Relaxed structures: P63mc ZnS(10-10) on P4mm BaTiO3(100)

1 cell of ZnS(10-10) on 3 of BaTiO3(100), with [1-210] along [010]; the film is strained by +4.8% and −2.5% in the plane and −1.2% along its normal. The learned potential PET-MAD placed the film on the substrate, for up to three pairs of terminations. DFT then relaxed up to 6 Å on each side of the interface, with the rest of the substrate held and the rest of the film rigid, and the same atoms of each slab alone.

The interface (15 Ba, 45 O, 24 S, 15 Ti and 24 Zn atoms), relaxed in r2SCAN+rVV10:
123
Lattice="3.9762 0 0 0 12.1137 0 0 0 51.84" pbc="T T F"
O 0.096 1.929 6.613
O 2.035 3.887 6.635
O 0.096 5.967 6.613
O 2.035 7.925 6.635
O 0.096 10.005 6.613
O 2.035 11.963 6.635
Ti 1.912 2.096 6.745
Ti 1.912 6.134 6.745
Ti 1.912 10.172 6.745
Ba 3.957 0.009 8.546
Ba 3.957 4.047 8.546
Ba 3.957 8.085 8.546
O 2.011 1.966 8.625
O 2.011 6.004 8.625
O 2.011 10.042 8.625
O 0.048 1.962 10.613
Ti 1.919 2.101 10.63
O 2.007 3.935 10.615
O 0.048 6 10.613
Ti 1.919 6.139 10.63
O 2.007 7.973 10.615
O 0.048 10.038 10.613
Ti 1.919 10.177 10.63
O 2.007 12.011 10.615
Ba 0 0.013 12.598
O 1.988 1.974 12.598
Ba 0 4.051 12.598
O 1.988 6.012 12.598
Ba 0 8.088 12.598
O 1.988 10.05 12.598
O 0 1.974 14.587
Ti 1.988 2.087 14.587
O 1.988 3.953 14.587
O 0 6.012 14.587
Ti 1.988 6.125 14.587
O 1.988 7.991 14.587
O 0 10.05 14.587
Ti 1.988 10.163 14.587
O 1.988 12.029 14.587
Ba 0 0.013 16.575
O 1.988 1.974 16.575
Ba 0 4.051 16.575
O 1.988 6.012 16.575
Ba 0 8.088 16.575
O 1.988 10.05 16.575
O 0 1.974 18.563
Ti 1.988 2.087 18.563
O 1.988 3.953 18.563
O 0 6.012 18.563
Ti 1.988 6.125 18.563
O 1.988 7.991 18.563
O 0 10.05 18.563
Ti 1.988 10.163 18.563
O 1.988 12.029 18.563
Ba 0.004 0.052 20.546
O 1.988 1.954 20.514
Ba 3.975 4.046 20.527
O 1.988 6.029 20.506
Ba 0.003 8.044 20.548
O 1.985 10.054 20.61
O 3.974 1.985 22.54
O 1.986 3.975 22.52
O 3.975 6.031 22.521
Ti 2.028 10.13 22.524
Ti 1.987 2.107 22.597
Ti 1.983 6.084 22.582
O 1.98 8.047 22.607
O 3.949 10.05 22.646
O 1.98 12.01 22.573
Ba 0.003 0.048 24.448
O 1.987 5.936 24.395
O 1.987 1.992 24.454
Ba 3.973 4.065 24.538
Ba 0.001 7.993 24.494
O 1.977 10.175 24.713
Zn 1.985 10.02 26.607
S 1.988 7.815 27.141
S 3.974 10.905 27.695
S 0 4.737 27.818
Zn 0 7.029 28.038
Zn 3.975 0.917 28.379
S 1.987 1.864 28.923
Zn 1.988 4.274 28.887
Zn 3.975 10.148 29.992
S 0 7.868 30.217
S 1.987 10.915 31.06
Zn 1.987 1.109 31.175
S 1.988 4.852 31.155
Zn 1.988 7.166 31.18
S 3.975 1.849 32.154
Zn 0 4.165 32.185
Zn 1.989 10.225 33.334
S 1.988 7.907 33.365
Zn 3.975 1.144 34.369
S 0 4.883 34.397
Zn 3.976 7.2 34.398
S 0 10.94 34.372
S 1.987 1.849 35.403
Zn 1.988 4.165 35.433
S 0 7.907 36.613
Zn 0.001 10.225 36.583
Zn 1.987 1.144 37.617
S 1.988 4.883 37.645
Zn 1.988 7.2 37.646
S 1.988 10.94 37.62
S 3.975 1.849 38.651
Zn 0 4.165 38.681
Zn 1.989 10.225 39.831
S 1.988 7.907 39.861
Zn 0 7.183 40.833
S 0 10.917 40.846
Zn 0 1.118 40.869
S 0 4.868 40.91
Zn 1.988 4.049 41.871
S 1.988 1.768 41.952
S 0.001 7.953 43.061
Zn 3.975 10.416 43.145
Zn 1.989 7.048 43.6
S 1.988 4.866 44.172
S 1.987 10.774 44.216
Zn 1.989 0.936 44.277
Zn 3.975 3.763 44.649
S 0.001 1.697 45.272

The strained slab of P63mc ZnS(10-10) alone (24 S and 24 Zn atoms), relaxed in r2SCAN+rVV10:
48
Lattice="3.9762 0 0 0 12.1137 0 0 0 32" pbc="T T F"
S 1.991 7.789 6.736
Zn 1.994 9.856 7.357
Zn 0.002 7.03 7.728
S 0.004 4.754 7.798
S 0.005 10.955 7.84
Zn 0 1.023 8.403
S 1.989 1.927 8.95
Zn 1.992 4.39 8.865
S 0.005 7.861 10.056
Zn 0.004 10.141 10.137
Zn 1.993 7.208 11.133
S 1.992 10.957 11.101
Zn 1.992 1.158 11.172
S 1.993 4.893 11.165
S 0.004 1.883 12.147
Zn 0.006 4.2 12.177
Zn 1.994 10.259 13.327
S 1.993 7.941 13.358
Zn 0.004 1.178 14.361
S 0.006 4.917 14.389
Zn 0.005 7.234 14.39
S 0.006 10.974 14.364
S 1.992 1.883 15.395
Zn 1.994 4.2 15.425
S 0.005 7.941 16.606
Zn 0.006 10.259 16.575
Zn 1.993 1.178 17.609
S 1.994 4.917 17.637
Zn 1.993 7.234 17.638
S 1.994 10.974 17.613
S 0.004 1.883 18.643
Zn 0.006 4.2 18.674
Zn 1.994 10.259 19.823
S 1.993 7.941 19.854
Zn 0.005 7.218 20.826
S 0.005 10.951 20.839
Zn 0.005 1.152 20.862
S 0.005 4.902 20.903
S 1.993 1.803 21.945
Zn 1.993 4.083 21.863
S 0.006 7.988 23.053
Zn 0.004 10.451 23.138
Zn 1.994 7.083 23.593
S 1.993 4.9 24.164
S 1.992 10.808 24.209
Zn 1.995 0.97 24.27
Zn 0.004 3.797 24.642
S 0.006 1.731 25.264

The interface (15 Ba, 45 O, 24 S, 15 Ti and 24 Zn atoms), relaxed in r2SCAN+rVV10:
123
Lattice="3.9762 0 0 0 12.1137 0 0 0 51.84" pbc="T T F"
O 1.981 1.968 6.713
O 1.981 6.006 6.713
O 1.981 10.044 6.713
Ba 0.01 0.02 6.758
Ba 0.01 4.058 6.758
Ba 0.01 8.096 6.758
O 3.968 1.98 8.624
Ti 2.004 2.074 8.606
O 1.986 3.969 8.616
O 3.968 6.018 8.624
Ti 2.004 6.112 8.606
O 1.986 8.007 8.616
O 3.968 10.056 8.624
Ti 2.004 10.15 8.606
O 1.986 12.045 8.616
Ba 0.004 0.014 10.664
O 1.986 1.972 10.653
Ba 0.004 4.052 10.664
O 1.986 6.01 10.653
Ba 0.004 8.089 10.664
O 1.986 10.048 10.653
O 0 1.974 12.624
Ti 1.988 2.087 12.624
O 1.988 3.953 12.624
O 0 6.012 12.624
Ti 1.988 6.125 12.624
O 1.988 7.991 12.624
O 0 10.05 12.624
Ti 1.988 10.163 12.624
O 1.988 12.029 12.624
Ba 0 0.013 14.612
O 1.988 1.974 14.612
Ba 0 4.051 14.612
O 1.988 6.012 14.612
Ba 0 8.088 14.612
O 1.988 10.05 14.612
O 0 1.974 16.6
Ti 1.988 2.087 16.6
O 1.988 3.953 16.6
O 0 6.012 16.6
Ti 1.988 6.125 16.6
O 1.988 7.991 16.6
O 0 10.05 16.6
Ti 1.988 10.163 16.6
O 1.988 12.029 16.6
Ba 0 0.013 18.588
O 1.988 1.974 18.588
Ba 0 4.051 18.588
O 1.988 6.012 18.588
Ba 0 8.088 18.588
O 1.988 10.05 18.588
O 0.033 10.049 20.549
Ti 1.926 10.169 20.532
O 0.043 1.98 20.573
Ti 1.919 2.118 20.55
O 2.011 3.944 20.6
O 0.056 5.997 20.593
Ti 1.925 6.117 20.618
O 2.004 7.986 20.584
O 1.999 12.018 20.55
O 1.999 10.097 22.541
O 2.005 1.948 22.568
O 2.048 6.003 22.586
Ba 3.95 8.1 22.565
Ba 3.936 12.086 22.553
Ba 3.968 4.061 22.775
Ti 1.887 1.858 24.416
O 0.074 10.081 24.439
Ti 1.853 10.164 24.423
O 0.085 1.818 24.525
O 0.12 6.088 24.525
O 2.018 8.12 24.476
Ti 1.911 6.352 24.567
O 2.046 12.008 24.6
O 2.081 3.707 24.78
Zn 2.243 3.95 26.694
S 2.203 6.199 27
S 0.238 3.152 27.694
S 0.267 9.33 27.656
Zn 0.219 7.074 27.837
Zn 0.226 0.964 28.146
Zn 2.251 9.78 28.747
S 2.217 0.072 28.771
Zn 0.23 3.922 29.937
S 0.221 6.217 30.038
Zn 2.221 0.838 31.02
S 2.219 3.15 30.962
Zn 2.21 6.916 31.041
S 2.226 9.225 31.023
S 0.233 0.117 32.02
Zn 0.235 9.914 32.051
Zn 2.223 3.854 33.2
S 2.222 6.172 33.231
Zn 0.233 0.822 34.235
S 0.235 3.139 34.238
Zn 0.234 6.879 34.264
S 0.235 9.196 34.263
S 2.221 0.117 35.269
Zn 2.223 9.914 35.299
Zn 0.235 3.854 36.449
S 0.234 6.172 36.479
Zn 2.221 0.822 37.483
S 2.223 3.139 37.486
Zn 2.222 6.879 37.512
S 2.223 9.196 37.511
S 0.233 0.117 38.517
Zn 0.235 9.914 38.547
Zn 2.223 3.854 39.697
S 2.222 6.172 39.727
Zn 0.234 0.848 40.735
S 0.234 3.162 40.712
Zn 0.234 6.896 40.699
S 0.234 9.211 40.776
Zn 2.222 10.03 41.737
S 2.222 0.197 41.818
S 0.235 6.126 42.927
Zn 0.233 3.663 43.011
Zn 2.223 7.031 43.466
S 2.222 9.213 44.038
Zn 2.224 1.03 44.143
S 2.221 3.306 44.082
Zn 0.233 10.316 44.515
S 0.235 0.269 45.138
